Relaxed structures: Sb(0001) on ZrO2(−111) (baddeleyite structure)

The metal film is strained to fit the substrate, and the learned potential PET-MAD placed it. DFT then relaxed the substrate's upper half and the film's two nearest planes, with the rest of the film rigid.

The strained film alone (48 Sb atoms), relaxed in r2SCAN+rVV10:
48
Lattice="3.2547 6.5657 0 -17.0091 6.5657 0 0 0 31.1611" pbc="T T F"
Sb -3.178 2.416 16.364
Sb -7.412 4.063 16.359
Sb 0.566 4.872 16.365
Sb -11.72 5.692 16.373
Sb -3.674 6.524 16.367
Sb -15.96 7.337 16.365
Sb -7.941 8.171 16.362
Sb -12.212 9.793 16.363
Sb -9.561 10.047 17.846
Sb -0.535 2.671 17.859
Sb -4.769 4.314 17.856
Sb -9.002 5.958 17.851
Sb -1.023 6.775 17.853
Sb -13.315 7.589 17.854
Sb -5.261 8.43 17.854
Sb -13.797 11.694 17.858
Sb -2.441 4.541 20.191
Sb -6.694 6.182 20.191
Sb 1.312 7.003 20.191
Sb -10.946 7.824 20.191
Sb -2.94 8.644 20.191
Sb -15.198 9.465 20.191
Sb -7.193 10.286 20.191
Sb -11.445 11.927 20.191
Sb -3.526 2.352 21.701
Sb -7.779 3.994 21.701
Sb 0.227 4.814 21.701
Sb -12.031 5.635 21.701
Sb -4.025 6.456 21.701
Sb -16.283 7.276 21.701
Sb -8.277 8.097 21.701
Sb -12.53 9.739 21.701
Sb -0.858 2.626 23.972
Sb -5.11 4.267 23.972
Sb -9.362 5.909 23.972
Sb -1.357 6.729 23.972
Sb -13.615 7.55 23.972
Sb -5.609 8.371 23.972
Sb -9.861 10.012 23.972
Sb -14.113 11.654 23.972
Sb -2.441 4.541 25.483
Sb -6.694 6.182 25.483
Sb 1.312 7.003 25.483
Sb -10.946 7.824 25.483
Sb -2.94 8.644 25.483
Sb -15.198 9.465 25.483
Sb -7.193 10.286 25.483
Sb -11.445 11.927 25.483

The substrate's slab alone (72 O and 36 Zr atoms), relaxed in r2SCAN+rVV10:
108
Lattice="3.2547 6.5657 0 -17.0091 6.5657 0 0 0 31.1611" pbc="T T F"
O -15.281 8.137 5.5
O -8.527 8.137 5.5
O -1.772 8.138 5.5
O -2.052 2.448 5.938
O -12.307 9.013 5.938
O -5.552 9.013 5.938
O -10.285 5.801 6.017
O -3.531 5.801 6.017
O -13.785 12.367 6.017
Zr -0.043 1.498 6.373
O -6.641 3.634 6.358
O 0.113 3.634 6.358
Zr -10.298 8.064 6.373
Zr -3.543 8.064 6.373
O -10.141 10.199 6.358
Zr -8.654 4.407 6.643
Zr -1.899 4.407 6.643
Zr -12.154 10.973 6.643
O -14.039 6 6.698
O -7.284 6 6.698
O -0.529 6 6.698
Zr -3.656 1.501 6.938
Zr -12.073 5.115 6.913
Zr -5.319 5.115 6.913
Zr 1.436 5.115 6.913
Zr -13.91 8.067 6.938
Zr -7.156 8.067 6.938
O -3.859 3.671 7.44
O -14.113 10.236 7.44
O -7.359 10.236 7.44
O -11.909 7.091 7.634
O -5.155 7.091 7.634
O 1.6 7.091 7.634
O -15.879 8.015 7.989
O -9.124 8.015 7.989
O -2.369 8.016 7.989
O -8.408 4.09 8.623
O -1.653 4.09 8.623
O -11.908 10.656 8.623
O -12.359 4.805 9.001
O -5.605 4.805 9.001
O 1.15 4.805 9.001
O -3.384 1.708 9.226
O -13.639 8.273 9.226
O -6.884 8.273 9.226
Zr -3.63 3.917 9.546
Zr -13.884 10.483 9.546
Zr -7.13 10.483 9.546
O -10.166 5.962 9.635
O -3.412 5.962 9.635
O -13.666 12.528 9.635
Zr -12.134 6.855 9.808
Zr -5.38 6.855 9.808
Zr 1.375 6.855 9.808
Zr -15.62 7.52 9.969
Zr -8.865 7.52 9.969
Zr -2.111 7.52 9.969
O -0.581 1.872 10.137
O -10.835 8.438 10.137
O -4.08 8.438 10.137
Zr -7.132 3.922 10.245
Zr -0.378 3.922 10.245
Zr -10.632 10.488 10.245
O -14.091 6.104 10.552
O -7.337 6.104 10.552
O -0.582 6.104 10.552
O -5.141 3.013 10.78
O -15.396 9.578 10.78
O -8.641 9.578 10.78
O -9.097 3.739 11.163
O -2.342 3.739 11.163
O -12.597 10.305 11.163
O -11.868 6.373 11.793
O -5.114 6.373 11.793
O 1.641 6.373 11.793
O -15.835 7.287 12.14
O -9.08 7.287 12.14
O -2.325 7.287 12.14
O -6.887 4.152 12.352
O -0.132 4.152 12.352
O -10.386 10.717 12.352
Zr -5.42 2.703 12.861
Zr 1.335 2.703 12.861
Zr -13.833 6.318 12.851
Zr -7.079 6.318 12.851
Zr -0.324 6.318 12.851
Zr -8.92 9.269 12.861
O -3.456 1.82 13.087
Zr -8.842 3.414 13.143
Zr -2.088 3.414 13.143
O -13.711 8.385 13.087
O -6.956 8.385 13.087
Zr -12.342 9.98 13.143
O -4.1 4.186 13.422
Zr -10.692 6.323 13.407
Zr -3.937 6.323 13.407
Zr 2.817 6.323 13.407
O -14.355 10.751 13.422
O -7.6 10.751 13.422
O -0.452 2.013 13.759
O -10.706 8.579 13.759
O -3.951 8.579 13.759
O -8.689 5.374 13.851
O -1.935 5.374 13.851
O -12.189 11.94 13.851
O -12.464 6.25 14.285
O -5.71 6.25 14.285
O 1.045 6.25 14.285

The strained film alone (48 Sb atoms), relaxed in r2SCAN+rVV10:
48
Lattice="3.2547 6.5657 0 -17.0091 6.5657 0 0 0 31.1611" pbc="T T F"
Sb -3.282 2.977 16.516
Sb -7.535 4.618 16.516
Sb 0.471 5.439 16.516
Sb -11.787 6.26 16.516
Sb -3.781 7.08 16.516
Sb -16.039 7.901 16.516
Sb -8.034 8.722 16.516
Sb -12.286 10.363 16.516
Sb -0.634 3.231 18.003
Sb -4.886 4.872 18.003
Sb -9.138 6.514 18.003
Sb -1.133 7.335 18.003
Sb -13.391 8.155 18.003
Sb -5.385 8.976 18.003
Sb -9.637 10.617 18.003
Sb -13.889 12.259 18.003
Sb -2.022 1.002 20.327
Sb -6.274 2.643 20.327
Sb -10.526 4.285 20.327
Sb -2.521 5.106 20.327
Sb -14.779 5.926 20.327
Sb -6.773 6.747 20.327
Sb -11.025 8.388 20.327
Sb -15.277 10.03 20.327
Sb -3.606 2.917 21.837
Sb -7.858 4.558 21.837
Sb 0.148 5.379 21.837
Sb -12.11 6.2 21.837
Sb -4.104 7.021 21.837
Sb -16.362 7.841 21.837
Sb -8.356 8.662 21.837
Sb -12.609 10.303 21.837
Sb -0.937 3.191 24.108
Sb -5.189 4.832 24.108
Sb -9.441 6.473 24.108
Sb -1.436 7.294 24.108
Sb -13.694 8.115 24.108
Sb -5.688 8.935 24.108
Sb -9.94 10.577 24.108
Sb -14.192 12.218 24.108
Sb -2.022 1.002 25.619
Sb -6.274 2.643 25.619
Sb -10.526 4.285 25.619
Sb -2.521 5.106 25.619
Sb -14.779 5.926 25.619
Sb -6.773 6.747 25.619
Sb -11.025 8.388 25.619
Sb -15.277 10.03 25.619
